Relaxed structures from a DFT study of interstitial C at the coincidence interface of C54 TiSi2(001) with Ta-terminated WC-type TaN(0001)

They can include metastable forms and reference structures, such as a clean host or a free molecule. Learned potentials proposed many of the starting structures, and made any amorphous part.

A slab (N57Si84Ta76Ti42), relaxed in r2SCAN with the first 59 atoms held:
259
Lattice="11.873 4.1324 0 2.3153 12.3972 0 0 0 34.83" pbc="T T F"
N 11.844 4.145 13.745
N 8.96 4.377 13.738
N 6.085 4.59 13.733
N 10.556 6.762 13.746
N 7.686 6.989 13.722
N 4.837 7.207 13.717
N 1.982 7.398 13.747
N 12.201 9.172 13.735
N 6.466 9.595 13.705
N 3.54 9.807 13.711
N 9.671 14.342 13.713
N 4.454 2.196 13.775
N 1.575 2.393 13.783
N 3.201 4.788 13.755
N 9.325 9.377 13.777
N 10.945 11.767 13.788
N 8.063 11.978 13.762
N 5.159 12.203 13.761
N 12.563 14.166 13.763
Ta 7.452 3.585 15.12
Ta 4.952 8.907 15.101
Ta 4.6 3.892 15.247
Ta 1.677 4.059 15.21
Ta 11.893 5.793 15.221
Ta 8.993 6.063 15.205
Ta 6.201 6.26 15.228
Ta 3.402 6.442 15.21
Ta 10.73 8.451 15.205
Ta 7.803 8.623 15.22
Ta 2.095 9.028 15.248
Ta 12.369 10.837 15.216
Ta 6.556 11.261 15.179
Ta 3.634 11.432 15.209
Ta 11.091 13.462 15.218
Ta 8.157 13.649 15.183
Ta 2.965 1.464 15.34
Ta 9.436 11.041 15.331
Ta 12.641 15.888 15.252
Si 10.111 5.504 17.448
Si 2.297 7.098 17.423
Si 11.968 9.564 17.449
Si 7.32 9.838 17.435
Si 5.025 10.939 17.399
Si 9.688 13.972 17.405
Si 5.088 2.686 17.46
Si 5.08 5.472 17.479
Si 7.348 7.04 17.46
Si 12.4 7.008 17.458
Ti 7.539 4.386 17.619
Ti 4.884 8.118 17.614
Si 2.646 9.87 17.597
Si 12.076 15.005 17.581
Ti 2.792 4.176 17.679
Ti 9.619 8.371 17.657
Ti 11.904 12.332 17.666
Ti 2.766 12.532 17.655
Ti 7.364 12.45 17.655
Si 2.771 1.491 17.88
Si 9.625 11.016 17.877
Ta 2.973 1.469 6.51
Ta 7.47 3.642 6.503
Ta 4.588 3.86 6.507
Ta 1.707 4.078 6.51
Ta 11.966 5.819 6.509
Ta 9.086 6.036 6.504
Ta 6.204 6.253 6.501
Ta 3.323 6.47 6.504
Ta 10.701 8.429 6.508
Ta 7.821 8.647 6.503
Ta 4.939 8.864 6.5
Ta 2.058 9.081 6.504
Ta 12.316 10.82 6.508
Ta 9.436 11.039 6.509
Ta 6.555 11.258 6.506
Ta 3.674 11.475 6.505
Ta 11.05 13.43 6.507
Ta 8.169 13.648 6.508
Ta 12.666 15.823 6.506
N 4.471 2.192 7.983
N 1.591 2.411 7.985
N 11.849 4.152 7.981
N 8.969 4.368 7.977
N 6.086 4.585 7.976
N 3.206 4.802 7.981
N 10.585 6.762 7.981
N 7.704 6.979 7.975
N 4.822 7.195 7.973
N 1.941 7.413 7.979
N 12.2 9.153 7.983
N 9.32 9.373 7.981
N 6.439 9.59 7.975
N 3.556 9.807 7.976
N 10.934 11.763 7.983
N 8.055 11.981 7.982
N 5.172 12.2 7.981
N 12.549 14.155 7.979
N 9.668 14.371 7.98
Ta 2.971 1.469 9.411
Ta 7.468 3.642 9.397
Ta 4.586 3.859 9.404
Ta 1.706 4.077 9.408
Ta 11.964 5.819 9.407
Ta 9.084 6.036 9.399
Ta 6.204 6.253 9.395
Ta 3.322 6.469 9.399
Ta 10.7 8.429 9.405
Ta 7.821 8.647 9.398
Ta 4.939 8.864 9.392
Ta 2.058 9.08 9.4
Ta 12.316 10.82 9.406
Ta 9.436 11.039 9.409
Ta 6.554 11.258 9.401
Ta 3.672 11.475 9.401
Ta 11.05 13.429 9.404
Ta 8.168 13.647 9.404
Ta 12.665 15.823 9.402
N 4.823 7.195 10.845
N 6.442 9.592 10.847
N 3.555 9.808 10.849
N 4.466 2.191 10.867
N 1.59 2.409 10.869
N 11.846 4.152 10.86
N 8.968 4.368 10.852
N 6.084 4.584 10.852
N 3.205 4.799 10.859
N 10.582 6.762 10.859
N 7.703 6.98 10.851
N 1.944 7.412 10.858
N 12.2 9.154 10.862
N 9.322 9.376 10.861
N 10.935 11.761 10.864
N 8.057 11.98 10.861
N 5.171 12.204 10.863
N 12.551 14.155 10.859
N 9.668 14.368 10.854
Ta 2.965 1.468 12.334
Ta 7.467 3.639 12.291
Ta 4.583 3.855 12.313
Ta 1.704 4.075 12.317
Ta 11.957 5.819 12.316
Ta 9.082 6.037 12.303
Ta 6.2 6.252 12.294
Ta 3.327 6.464 12.304
Ta 10.699 8.433 12.312
Ta 7.825 8.654 12.299
Ta 4.942 8.866 12.281
Ta 2.059 9.081 12.308
Ta 12.321 10.821 12.314
Ta 9.443 11.039 12.332
Ta 6.557 11.261 12.303
Ta 3.67 11.477 12.304
Ta 11.054 13.424 12.311
Ta 8.168 13.643 12.307
Ta 12.662 15.821 12.311
Ti 3.792 6.25 19.62
Ti 8.612 6.255 19.617
Si 8.684 3.512 19.706
Si 6.183 4.846 19.686
Si 10.97 4.837 19.72
Si 1.405 4.876 19.691
Si 10.997 7.622 19.675
Si 6.228 7.657 19.692
Si 3.728 8.992 19.705
Ti 6.156 10.38 19.7
Si 13.295 11.805 19.722
Ti 8.563 14.521 19.714
Ti 1.458 2.143 19.804
Si 3.915 3.476 19.782
Si 8.491 9.03 19.77
Ti 10.946 10.357 19.796
Si 3.854 11.781 19.794
Si 8.534 11.797 19.829
Si 6.19 13.108 19.835
Si 10.864 13.125 19.802
Ti 13.3 14.52 19.777
Si 3.788 4.878 21.841
Si 8.549 4.876 21.829
Ti 6.202 6.244 21.835
Si 3.845 7.627 21.825
Si 8.606 7.627 21.831
Si 6.129 8.971 21.847
Si 1.448 0.723 21.904
Ti 3.852 2.126 21.924
Si 1.502 3.545 21.899
Si 6.27 3.53 21.867
Ti 10.973 6.248 21.858
Ti 1.434 6.251 21.858
Si 10.902 8.953 21.883
Ti 3.789 10.367 21.88
Ti 8.54 10.378 21.911
Si 6.197 11.746 21.908
Si 10.943 11.778 21.89
Si 13.27 13.123 21.88
Si 8.513 13.154 21.913
Ti 10.917 14.545 21.885
Si 13.323 15.91 21.89
Si 4.97 6.922 23.949
Si 0.306 1.439 24.027
Si 2.594 2.804 24.019
Si 7.362 2.804 24.02
Ti 5.01 4.182 23.989
Ti 9.769 4.19 23.993
Si 2.663 5.566 24.001
Si 7.418 5.564 24.001
Si 9.721 6.917 23.96
Ti 2.63 8.313 23.99
Ti 7.38 8.313 23.982
Ti 12.124 8.31 24.015
Si 5.033 9.709 23.971
Si 9.791 9.699 23.986
Si 2.579 11.076 24.026
Si 7.336 11.07 24.042
Si 12.097 11.063 23.981
Ti 4.983 12.455 24.02
Ti 9.744 12.457 24.017
Si 7.39 13.834 24.034
Si 12.147 13.846 23.978
Si 2.668 1.451 26.148
Si 5.008 2.802 26.138
Si 4.989 5.6 26.099
Si 9.745 5.588 26.11
Si 2.566 6.931 26.135
Si 7.305 6.939 26.132
Ti 4.998 8.314 26.087
Ti 9.736 8.301 26.101
Si 2.685 9.689 26.141
Si 7.434 9.693 26.149
Si 12.135 9.735 26.126
Si 5.014 11.034 26.124
Si 9.734 11.029 26.128
Ti 12.132 12.462 26.107
Si 12.122 15.183 26.114
Ti 2.622 4.18 26.191
Ti 7.389 4.183 26.214
Si 12.07 6.947 26.16
Ti 2.607 12.455 26.226
Ti 7.375 12.46 26.216
Si 9.799 13.824 26.157
Ti 1.397 2.117 28.244
Si 1.273 4.876 28.239
Si 5.999 5.001 28.241
Ti 8.479 6.229 28.244
Si 8.74 11.742 28.247
Ti 8.585 14.522 28.234
Ti 13.385 14.541 28.245
Si 3.987 3.434 28.286
Si 8.787 3.376 28.261
Si 10.755 4.997 28.254
Ti 3.737 6.238 28.263
Si 6.115 7.695 28.3
Si 10.877 7.675 28.314
Si 3.881 8.932 28.303
Si 8.596 8.932 28.29
Ti 6.263 10.39 28.272
Ti 10.945 10.387 28.305
Si 3.994 11.628 28.262
Si 13.302 11.833 28.277
Si 10.976 13.107 28.309
Si 5.988 13.218 28.294
